Relaxed structures from a DFT study of one Cr atom on free-standing monolayer h-BN with a four-atom hole (one N and its three neighbours) whose 6 rim atoms are replaced by O

They can include metastable forms and reference structures, such as a clean host or a free molecule. Learned potentials proposed many of the starting structures, and made any amorphous part.

A slab (B33CrN29O6, net moment 4 μB), relaxed in r2SCAN+rVV10:
69
Lattice="14.9964 0 0 -7.4982 12.9873 0 0 0 14" pbc="T T F"
Cr 14.913 0.048 6.229
N 7.491 0.006 7.698
B 3.707 0.673 7.739
B 6.236 0.724 7.707
B 8.746 0.724 7.706
B 11.275 0.674 7.734
N 3.677 2.13 7.737
N 11.306 2.13 7.733
N 6.226 2.165 7.715
N 8.756 2.165 7.714
B -0.006 2.938 7.742
B 2.431 2.885 7.737
B 4.954 2.867 7.72
B 7.491 2.887 7.713
B 10.028 2.868 7.718
B 12.551 2.885 7.734
N -2.498 4.33 7.713
N 2.484 4.331 7.714
N 4.982 4.32 7.715
N 7.491 4.332 7.714
N 10 4.32 7.714
N -0.007 4.367 7.714
B 3.739 5.05 7.707
B 11.244 5.05 7.706
B -1.259 5.071 7.701
B 1.246 5.071 7.701
B 6.239 5.055 7.713
B 8.743 5.055 7.713
N -1.258 6.505 7.684
N 1.244 6.505 7.685
N 3.744 6.496 7.698
N 6.247 6.511 7.715
N 8.735 6.511 7.715
N 11.238 6.496 7.698
B -2.508 7.218 7.687
B -0.007 7.222 7.678
B 2.494 7.217 7.687
B 4.994 7.224 7.707
B 9.989 7.224 7.707
B 7.491 7.262 7.72
N -5.003 8.67 7.715
N -2.5 8.656 7.685
N -0.007 8.661 7.674
N 2.486 8.656 7.685
N 4.989 8.67 7.714
N 7.491 8.737 7.737
B -3.744 9.373 7.702
B -1.254 9.381 7.678
B 1.239 9.381 7.678
B 3.729 9.372 7.702
B 6.215 9.438 7.737
B 8.768 9.439 7.739
N -3.727 10.809 7.714
N -1.249 10.823 7.685
N 1.235 10.823 7.684
N 3.712 10.809 7.714
B -4.965 11.524 7.747
B -2.491 11.542 7.702
B -0.007 11.549 7.687
B 2.477 11.541 7.701
B 4.95 11.522 7.743
N -2.512 12.984 7.715
N 2.498 12.984 7.713
O -1.205 2.259 7.764
O 1.191 2.259 7.767
O -6.151 10.825 7.771
O 6.137 10.825 7.767
O -4.952 12.901 7.771
O 4.939 12.9 7.764

A slab (B33CrN29O6, net moment 4 μB), relaxed in r2SCAN+rVV10:
69
Lattice="14.9964 0 0 -7.4982 12.9873 0 0 0 14" pbc="T T F"
O -1.206 2.259 6.239
O 1.19 2.259 6.239
O -6.152 10.826 6.237
O 6.136 10.826 6.241
O -4.954 12.901 6.237
O 4.938 12.901 6.24
N 7.49 0.006 6.306
B 3.706 0.674 6.268
B 6.235 0.724 6.297
B 8.745 0.724 6.298
B 11.274 0.674 6.27
N 3.676 2.131 6.268
N 11.305 2.131 6.27
N 6.225 2.166 6.288
N 8.755 2.166 6.288
B -0.008 2.938 6.264
B 2.43 2.885 6.269
B 4.953 2.868 6.283
B 7.49 2.887 6.289
B 10.027 2.868 6.284
B 12.55 2.885 6.27
N -2.499 4.331 6.292
N 2.483 4.331 6.291
N 4.981 4.321 6.287
N 7.49 4.333 6.286
N 9.999 4.321 6.288
N -0.008 4.367 6.294
B -1.26 5.071 6.306
B 1.244 5.071 6.305
B 3.737 5.05 6.297
B 6.238 5.056 6.289
B 8.742 5.056 6.289
B 11.243 5.05 6.297
N -1.259 6.506 6.323
N 1.243 6.506 6.322
N 3.743 6.496 6.306
N 6.246 6.512 6.288
N 8.734 6.512 6.288
N 11.237 6.496 6.306
B -2.509 7.218 6.319
B -0.008 7.223 6.329
B 2.493 7.218 6.319
B 4.993 7.224 6.297
B 9.988 7.224 6.297
B 7.49 7.263 6.283
N -5.004 8.67 6.291
N -2.501 8.657 6.322
N -0.008 8.662 6.334
N 2.485 8.657 6.322
N 4.988 8.671 6.292
N 7.49 8.737 6.269
B -3.744 9.373 6.304
B -1.255 9.382 6.329
B 1.238 9.382 6.329
B 3.728 9.373 6.305
B 6.214 9.439 6.27
B 8.767 9.439 6.268
N -3.728 10.81 6.292
N -1.25 10.824 6.322
N 1.234 10.824 6.322
N 3.712 10.809 6.294
B -4.965 11.524 6.261
B -2.492 11.542 6.304
B -0.008 11.55 6.319
B 2.476 11.542 6.306
B 4.949 11.524 6.264
N -2.513 12.985 6.291
N 2.497 12.985 6.292
Cr 14.986 0.006 7.763
